Relaxed surfaces of LiCu3 (Pm-3m)

Miller indices refer to the conventional cell with roughly a = 3.6 Å. A slab's termination, or an adsorbate's site, needn't be the most stable one. Unless it was free, the lattice is the bulk crystal's, which may come from another functional.

A (111) slab (21 Cu and 7 Li atoms), relaxed in r2SCAN:
28
Lattice="5.0715 0 0 2.5357 4.392 0 0 0 26.5625" pbc="T T F"
Li 0 0 6.445
Cu 3.815 2.203 7.165
Cu 6.328 2.203 7.165
Cu 5.071 4.379 7.165
Cu 1.243 0.718 9.133
Cu 3.828 0.718 9.133
Cu 2.536 2.957 9.133
Li 5.071 2.928 9.18
Li 2.536 1.464 11.178
Cu 5.071 1.463 11.22
Cu 3.803 3.661 11.22
Cu 6.34 3.661 11.22
Li 0 0 13.281
Cu 2.536 0 13.281
Cu 1.268 2.196 13.281
Cu 3.804 2.196 13.281
Cu 1.267 0.731 15.343
Cu 3.805 0.731 15.343
Cu 2.536 2.929 15.343
Li 5.071 2.928 15.385
Cu 5.071 1.435 17.429
Li 2.536 1.464 17.382
Cu 3.779 3.674 17.429
Cu 6.364 3.674 17.429
Cu 2.536 0.013 19.398
Cu 1.28 2.189 19.398
Cu 3.792 2.189 19.398
Li 0 0 20.117

A (100) slab (12 Cu and 4 Li atoms), relaxed in r2SCAN with the first 8 atoms held:
16
Lattice="3.5861 0 0 0 3.5861 0 0 0 26.6912" pbc="T T F"
Cu 1.793 0 10.656
Cu 0 1.793 10.656
Li 0 0 12.449
Cu 1.793 1.793 12.449
Cu 1.793 0 14.242
Cu 0 1.793 14.242
Li 0 0 16.035
Cu 1.793 1.793 16.035
Cu 1.793 0 7.117
Cu 0 1.793 7.117
Cu 1.793 1.793 8.839
Li 0 0 8.859
Cu 1.793 0 17.844
Cu 0 1.793 17.844
Cu 1.793 1.793 19.445
Li 0 0 20.035

A (211) slab (42 Cu and 14 Li atoms), relaxed in r2SCAN:
56
Lattice="5.0715 0 0 0 12.4225 0 0 0 24.388" pbc="T T F"
Li 0 12.389 6.819
Cu 2.536 0.371 7.304
Li 2.536 4.518 7.764
Cu 1.218 2.222 7.943
Cu 3.854 2.222 7.943
Cu 1.231 8.188 7.953
Cu 3.841 8.188 7.953
Li 2.536 10.362 8.121
Cu 0 4.206 8.621
Cu 0 10.276 8.551
Cu 1.233 12.369 9.241
Cu 3.839 12.369 9.241
Cu 1.273 6.193 9.315
Cu 3.799 6.193 9.315
Li 0 2.049 10.047
Cu 2.536 2.09 10.007
Li 0 8.26 10.048
Cu 2.536 8.289 10.003
Cu 1.298 4.14 10.712
Cu 3.773 4.14 10.712
Cu 1.288 10.349 10.694
Cu 3.783 10.349 10.694
Li 2.536 0.017 11.452
Cu 0 6.19 11.501
Li 2.536 6.219 11.496
Cu 0 12.405 11.461
Cu 1.268 2.07 12.194
Cu 3.804 2.07 12.194
Cu 1.268 8.282 12.194
Cu 3.804 8.282 12.194
Li 0 4.124 12.936
Cu 2.536 4.158 12.927
Li 0 10.344 12.892
Cu 2.536 10.373 12.887
Cu 1.238 0.001 13.676
Cu 3.834 0.001 13.676
Cu 1.247 6.214 13.694
Cu 3.824 6.214 13.694
Li 2.536 2.092 14.341
Li 2.536 8.304 14.34
Cu 0 2.051 14.381
Cu 0 8.275 14.385
Cu 1.303 4.195 15.147
Cu 3.768 4.195 15.147
Cu 1.263 10.371 15.073
Cu 3.809 10.371 15.073
Cu 2.536 6.287 15.837
Cu 2.536 12.357 15.767
Li 0 6.201 16.267
Cu 1.318 1.918 16.445
Cu 3.754 1.918 16.445
Cu 1.305 8.375 16.435
Cu 3.766 8.375 16.435
Li 0 12.045 16.624
Cu 0 3.77 17.084
Li 2.536 4.174 17.569

A (221) slab (54 Cu and 18 Li atoms), relaxed in r2SCAN:
72
Lattice="5.0715 0 0 0 15.2144 0 0 0 24.8982" pbc="T T F"
Li 2.536 14.137 7.098
Cu 1.255 1.18 7.208
Cu 3.816 1.18 7.208
Li 0 6.877 7.361
Cu 0 14.318 7.791
Cu 2.536 6.71 7.956
Cu 1.247 4.687 8.314
Cu 3.824 4.687 8.314
Li 0 10.026 8.328
Cu 1.261 12.271 8.37
Cu 3.81 12.271 8.37
Cu 0 2.575 8.833
Li 2.536 2.601 8.779
Cu 2.536 10.152 8.923
Cu 1.297 0.41 9.47
Cu 3.774 0.41 9.47
Cu 1.26 8.085 9.465
Cu 3.811 8.085 9.465
Cu 0 5.984 10.01
Li 2.536 5.909 10.131
Li 0 13.528 10.114
Cu 2.536 13.529 10.067
Cu 1.262 3.803 10.658
Cu 3.81 3.803 10.658
Cu 1.247 11.374 10.656
Cu 3.824 11.374 10.656
Li 0 1.677 11.229
Cu 2.536 1.716 11.233
Cu 0 9.302 11.226
Li 2.536 9.277 11.279
Cu 1.259 7.19 11.866
Cu 3.813 7.19 11.866
Cu 1.272 14.806 11.855
Cu 3.8 14.806 11.855
Li 0 5.071 12.449
Cu 2.536 5.071 12.449
Cu 0 12.679 12.449
Li 2.536 12.679 12.449
Cu 1.259 2.953 13.032
Cu 3.813 2.953 13.032
Cu 1.272 10.551 13.043
Cu 3.8 10.551 13.043
Li 2.536 0.866 13.619
Cu 0 0.841 13.672
Cu 2.536 8.427 13.666
Li 0 8.466 13.669
Cu 1.262 6.34 14.24
Cu 3.81 6.34 14.24
Cu 1.247 13.984 14.242
Cu 3.824 13.984 14.242
Li 2.536 4.234 14.767
Li 0 11.829 14.784
Cu 2.536 11.828 14.832
Cu 0 4.159 14.888
Cu 1.26 2.058 15.433
Cu 3.811 2.058 15.433
Cu 1.297 9.733 15.428
Cu 3.774 9.733 15.428
Cu 2.536 15.205 15.975
Li 2.536 7.542 16.119
Cu 0 7.568 16.065
Cu 1.261 13.086 16.528
Cu 3.81 13.086 16.528
Li 0 0.117 16.57
Cu 1.247 5.456 16.584
Cu 3.824 5.456 16.584
Cu 2.536 3.433 16.942
Cu 0 11.039 17.108
Li 0 3.266 17.537
Cu 1.255 8.963 17.69
Cu 3.816 8.963 17.69
Li 2.536 11.22 17.8
